Relaxed point defects in Ti2CN (R-3m)

Each is one defect in a periodic cell, named by the atoms that it adds and removes. Nearby atoms may have rearranged, and its site needn't be the most stable one. Unless it was free, the lattice is the bulk crystal's, which may come from another functional.

One Ti vacancy (C25N25Ti49), relaxed in r2SCAN:
99
Lattice="-7.5563 -4.3627 4.9517 0 8.7253 4.9517 -7.5563 4.3627 -4.9517" pbc="T T T"
C -7.556 4.363 -4.93
N -9.14 3.448 -2.533
N -5.973 3.448 -2.533
N -7.556 6.191 -2.533
Ti -12.08 1.751 -1.222
Ti -9.033 1.8 -1.226
Ti -6.079 1.8 -1.226
Ti -3.032 1.751 -1.222
Ti -10.514 4.365 -1.226
Ti -4.598 4.365 -1.226
Ti -9.038 6.923 -1.226
Ti -6.075 6.923 -1.226
Ti -7.556 9.587 -1.222
C -12.088 0.003 0.001
C -3.025 0.003 0.001
C -13.597 2.618 0.001
C -10.571 2.622 0
C -7.556 2.566 0.034
C -4.542 2.622 0
C -1.515 2.618 0.001
C -9.113 5.261 0.034
C -6 5.261 0.034
C -7.556 7.843 0
C -9.066 10.466 0.001
C -6.047 10.466 0.001
Ti -7.556 0.849 1.239
Ti -10.577 0.87 1.227
Ti -4.536 0.87 1.227
Ti -12.091 3.493 1.227
Ti -9.039 3.506 1.186
Ti -6.073 3.506 1.186
Ti -3.021 3.493 1.227
Ti -10.6 6.12 1.239
Ti -7.556 6.075 1.186
Ti -4.513 6.12 1.239
Ti -9.07 8.725 1.227
Ti -6.042 8.725 1.227
Ti -13.632 0.855 1.287
Ti -1.481 0.855 1.287
Ti -7.556 11.378 1.287
N -10.574 -0.878 2.475
N -7.556 -0.878 2.477
N -4.539 -0.878 2.475
N -12.1 1.739 2.483
N -9.072 1.738 2.478
N -6.041 1.738 2.478
N -3.013 1.739 2.483
N -13.603 4.37 2.475
N -10.587 4.362 2.478
N -7.556 4.363 2.452
N -4.526 4.362 2.478
N -1.509 4.37 2.475
N -12.095 6.983 2.477
N -9.071 6.987 2.478
N -6.041 6.987 2.478
N -3.018 6.983 2.477
N -10.586 9.596 2.475
N -7.556 9.609 2.483
N -4.527 9.596 2.475
Ti -7.556 -2.621 3.74
Ti -9.077 0 3.725
Ti -6.036 0 3.725
Ti -10.587 2.613 3.724
Ti -7.556 2.621 3.706
Ti -4.525 2.613 3.724
Ti -12.095 5.227 3.725
Ti -9.064 5.233 3.706
Ti -6.048 5.233 3.706
Ti -3.018 5.227 3.725
Ti -13.604 7.854 3.74
Ti -10.574 7.861 3.725
Ti -7.556 7.863 3.724
Ti -4.539 7.861 3.725
Ti -1.508 7.854 3.74
C -7.556 0.88 4.942
C -9.065 3.491 4.942
C -6.047 3.491 4.942
C -10.572 6.104 4.942
C -7.556 6.105 4.942
C -4.541 6.104 4.942
C -10.579 0.874 4.95
C -4.534 0.874 4.95
C -12.089 3.49 4.95
C -3.023 3.49 4.95
C -9.067 8.725 4.95
C -6.046 8.725 4.95
Ti -7.556 -0.854 6.171
Ti -9.059 1.756 6.175
Ti -6.054 1.756 6.175
Ti -10.565 4.365 6.175
Ti -7.556 4.363 6.173
Ti -4.548 4.365 6.175
Ti -12.074 6.971 6.171
Ti -9.062 6.967 6.175
Ti -6.05 6.967 6.175
Ti -3.039 6.971 6.171
N -7.556 2.621 7.431
N -9.065 5.234 7.431
N -6.048 5.234 7.431

One C vacancy (C24N25Ti50), relaxed in r2SCAN:
99
Lattice="-7.5563 -4.3627 4.9517 0 8.7253 4.9517 -7.5563 4.3627 -4.9517" pbc="T T T"
N -9.06 3.494 -2.485
N -6.052 3.494 -2.485
N -7.556 6.099 -2.485
Ti -12.113 1.732 -1.22
Ti -2.999 1.732 -1.22
Ti -9.081 1.752 -1.219
Ti -6.032 1.752 -1.219
Ti -10.58 4.348 -1.219
Ti -4.533 4.348 -1.219
Ti -7.556 4.363 -1.24
Ti -9.055 6.989 -1.219
Ti -6.058 6.989 -1.219
Ti -7.556 9.625 -1.22
C -12.111 0 0
C -9.067 0 0
C -6.046 0 0
C -3.002 0 0
C -10.579 2.617 0.004
C -7.556 2.618 0.006
C -4.533 2.617 0.004
C -1.501 2.6 0
C -9.067 5.235 0.006
C -6.045 5.235 0.006
C -3.023 5.236 0
C -7.556 7.853 0.004
C -4.533 7.852 0
C -6.055 10.488 0
Ti -10.568 0.869 1.216
Ti -7.556 0.857 1.232
Ti -4.544 0.869 1.216
Ti -12.088 3.501 1.216
Ti -9.068 3.49 1.228
Ti -6.044 3.49 1.228
Ti -3.024 3.501 1.216
Ti -10.593 6.116 1.232
Ti -7.556 6.109 1.228
Ti -4.52 6.116 1.232
Ti -9.076 8.718 1.216
Ti -6.036 8.718 1.216
Ti -13.524 0.917 1.305
Ti -1.589 0.917 1.305
Ti -7.556 11.253 1.305
N -10.579 -0.873 2.476
N -7.556 -0.886 2.482
N -4.533 -0.873 2.476
N -12.102 1.738 2.47
N -9.067 1.747 2.476
N -6.046 1.747 2.476
N -3.011 1.738 2.47
N -13.602 4.363 2.476
N -10.577 4.363 2.476
N -7.556 4.363 2.476
N -4.536 4.363 2.476
N -1.511 4.363 2.476
N -12.102 6.987 2.482
N -9.067 6.979 2.476
N -6.046 6.979 2.476
N -3.011 6.987 2.482
N -10.579 9.598 2.476
N -7.556 9.611 2.47
N -4.533 9.598 2.476
Ti -7.556 -2.528 3.647
Ti -13.524 7.808 3.647
Ti -1.589 7.808 3.647
Ti -9.076 0.007 3.736
Ti -6.036 0.007 3.736
Ti -10.593 2.61 3.72
Ti -7.556 2.617 3.724
Ti -4.52 2.61 3.72
Ti -12.088 5.224 3.736
Ti -9.068 5.236 3.724
Ti -6.044 5.236 3.724
Ti -3.024 5.224 3.736
Ti -10.568 7.857 3.736
Ti -7.556 7.869 3.72
Ti -4.544 7.857 3.736
C -7.556 0.872 4.948
C -9.067 3.49 4.945
C -6.045 3.49 4.945
C -10.579 6.108 4.948
C -7.556 6.108 4.945
C -4.533 6.108 4.948
C -6.055 -1.763 4.952
C -4.533 0.873 4.952
C -3.023 3.489 4.952
C -1.501 6.126 4.952
Ti -7.556 -0.899 6.171
Ti -9.055 1.737 6.171
Ti -6.058 1.737 6.171
Ti -10.58 4.378 6.171
Ti -7.556 4.363 6.192
Ti -4.533 4.378 6.171
Ti -12.113 6.994 6.171
Ti -9.081 6.973 6.171
Ti -6.032 6.973 6.171
Ti -2.999 6.994 6.171
N -7.556 2.626 7.436
N -9.06 5.231 7.436
N -6.052 5.231 7.436
